Relaxed point defects in Mg8NbSb3N12 (P2)

Each is one defect in a periodic cell, named by the atoms that it adds and removes. Nearby atoms may have rearranged, and its site needn't be the most stable one. Unless it was free, the lattice is the bulk crystal's, which may come from another functional.

Sb in place of one Mg atom (Mg31N48Nb4Sb13, charge +3), loosely relaxed in r2SCAN:
96
Lattice="10.7709 0 -0.003 -3.6116 0 10.1897 3.5797 -9.314 5.0933" pbc="T T T"
N 0.866 -1.615 1.335
N 9.056 -0.021 1.328
N 6.229 -1.632 1.359
Sb 1.785 -3.102 2.545
Sb 7.201 -3.13 2.497
Sb 4.454 -1.537 2.499
Sb 9.91 -1.539 2.521
N 7.997 -4.664 3.746
N 10.791 -3.035 3.742
N 2.741 -1.614 3.732
N 5.399 -6.268 3.77
N 10.807 -6.286 3.751
N 2.618 -4.656 3.761
N 5.451 -3.013 3.804
N 8.024 -1.642 3.795
N -0.101 -0.016 3.774
N 5.352 -0.109 3.851
Mg 3.577 -9.289 5.1
Mg 8.968 -9.29 5.08
Mg 6.271 -7.829 5.089
Mg 11.658 -7.815 5.089
Mg 3.541 -6.178 5.127
Mg 9.004 -6.178 5.053
Mg 6.273 -4.722 5.089
Mg 11.659 -4.689 5.088
Mg 3.517 -3.157 5.104
Mg 9.028 -3.157 5.077
Mg 0.887 -1.512 5.091
Sb 6.276 -1.521 5.098
N 7.196 -0.103 6.333
N 7.266 -9.298 6.418
N 4.451 -7.678 6.434
N 9.827 -7.705 6.443
N 1.738 -6.287 6.427
N 7.146 -6.269 6.409
N 4.55 -4.663 6.434
N 9.928 -4.657 6.416
N 1.754 -3.035 6.438
N 7.096 -3.02 6.379
N -0.968 -1.613 6.45
N 4.519 -1.642 6.386
N 1.874 -0.016 6.407
Mg 5.36 -9.303 7.635
Mg 10.753 -9.296 7.605
Nb 8.009 -7.631 7.553
Sb 10.747 -6.212 7.633
Mg 2.66 -4.652 7.646
Sb -0.014 -3.103 7.633
Nb 2.644 -7.722 7.662
Sb 5.323 -6.222 7.656
Mg 8.088 -4.651 7.653
Sb 5.347 -3.127 7.683
Sb 2.634 -1.537 7.657
Sb 8.088 -1.538 7.677
N 6.314 -7.698 8.84
N 11.681 -7.692 8.848
N 8.99 -6.281 8.836
N 0.803 -4.662 8.847
N 6.206 -4.671 8.828
N 8.991 -3.051 8.825
N 3.604 -3.028 8.83
N 0.906 -1.616 8.847
N 6.317 -1.632 8.824
N 3.599 -6.28 8.866
N 3.49 -0.02 8.852
Mg 1.812 -9.276 10.212
Mg 7.122 -9.276 10.159
Mg 4.467 -7.816 10.184
Mg 9.853 -7.748 10.184
Mg 1.761 -6.176 10.192
Mg 7.172 -6.178 10.176
Mg 4.467 -4.694 10.183
Mg 9.852 -4.676 10.183
Mg 1.759 -3.133 10.182
Mg 7.175 -3.134 10.187
Mg -0.92 -1.522 10.186
Mg 4.467 -1.51 10.184
N 2.622 -7.696 11.528
N 8.024 -7.693 11.518
N -0.054 -6.279 11.533
N 5.333 -6.279 11.503
N 2.729 -4.669 11.539
N 8.13 -4.664 11.521
N -0.057 -3.051 11.543
N 5.329 -3.029 11.537
Mg 3.573 -9.302 12.733
Nb 6.289 -7.724 12.707
Sb 3.608 -6.22 12.715
Sb 8.959 -6.211 12.73
Mg 6.273 -4.652 12.722
Mg 0.848 -4.648 12.716
Mg 8.952 -9.298 12.762
Nb 0.925 -7.63 12.816
N 1.667 -9.299 13.95
N 4.483 -7.678 13.935
N 9.878 -7.704 13.923

Sb in place of one Mg atom (Mg31N48Nb4Sb13, charge +1), loosely relaxed in r2SCAN:
96
Lattice="10.7709 0 -0.003 -3.6116 0 10.1897 3.5797 -9.314 5.0933" pbc="T T T"
N 6.232 -1.619 1.347
N 3.673 -0.006 1.311
N 0.861 -1.649 1.37
N 8.982 -0.006 1.39
Mg 4.493 -4.644 2.55
Sb 7.166 -3.1 2.548
Sb 4.486 -1.554 2.544
Sb 1.804 -3.122 2.562
Sb 9.852 -1.575 2.588
N 5.417 -6.279 3.742
N 5.418 -3.048 3.75
N 2.735 -1.615 3.744
N 10.804 -6.279 3.753
N 2.625 -4.667 3.758
N 8.006 -4.657 3.758
N 10.805 -3.056 3.758
N 8.106 -1.622 3.759
N -0.092 -0.004 3.772
N 5.291 -0.008 3.774
Sb 3.58 -9.258 5.088
Mg 8.966 -9.304 5.09
Mg 6.322 -7.78 5.068
Mg 11.61 -7.781 5.112
Mg 3.58 -6.155 5.093
Mg 8.965 -6.172 5.09
Mg 6.272 -4.678 5.088
Mg 11.659 -4.678 5.092
Mg 8.965 -3.154 5.09
Mg 3.58 -3.124 5.093
Mg 0.899 -1.521 5.094
Mg 6.261 -1.521 5.089
Mg 8.966 -0.022 5.09
N 4.446 -7.685 6.424
N 9.827 -7.681 6.434
N 1.741 -6.279 6.442
N 7.126 -6.279 6.427
N 4.536 -4.667 6.427
N 9.924 -4.657 6.421
N 7.126 -3.057 6.422
N 1.741 -3.049 6.434
N -0.947 -1.623 6.424
N 4.425 -1.613 6.438
N 1.87 -0.009 6.41
N 7.254 -0.005 6.411
Nb 8.049 -7.733 7.63
Sb 5.372 -6.21 7.649
Sb 10.736 -6.195 7.631
Mg 8.059 -4.659 7.636
Mg 2.667 -4.646 7.634
Sb -0.007 -3.102 7.634
Sb 5.356 -3.119 7.619
Sb 2.676 -1.556 7.638
Sb 8.078 -1.577 7.593
Mg 5.379 -9.308 7.667
Mg 10.723 -9.312 7.656
Nb 2.62 -7.693 7.744
N 6.288 -7.692 8.848
N 8.992 -6.276 8.845
N 0.804 -4.659 8.85
N 3.607 -3.053 8.837
N 9 -3.04 8.829
N 0.929 -1.62 8.835
N 6.3 -1.649 8.813
N -1.822 -0.007 8.796
N 11.67 -7.678 8.873
N 3.603 -6.265 8.879
N 6.193 -4.673 8.851
N 3.489 -0.006 8.87
Mg 7.16 -9.311 10.184
Mg 4.485 -7.807 10.199
Mg 9.834 -7.806 10.172
Mg 7.159 -6.188 10.185
Mg 1.775 -6.125 10.186
Mg 4.47 -4.669 10.192
Mg 9.849 -4.669 10.178
Mg 7.158 -3.171 10.184
Mg 1.775 -3.133 10.187
Mg -0.864 -1.539 10.175
Mg 4.414 -1.538 10.197
N 2.65 -7.679 11.498
N 8.031 -7.691 11.522
N -0.053 -6.265 11.495
N 5.326 -6.276 11.526
N 2.745 -4.66 11.524
N 8.124 -4.673 11.517
N -0.059 -3.053 11.537
N 5.32 -3.04 11.541
Nb 0.926 -7.691 12.626
Mg 3.596 -9.313 12.714
Mg 8.941 -9.307 12.705
Nb 6.268 -7.734 12.74
Sb 3.581 -6.197 12.741
Sb 8.945 -6.206 12.721
Mg 6.26 -4.659 12.734
N 4.492 -7.682 13.936
N 9.873 -7.682 13.945
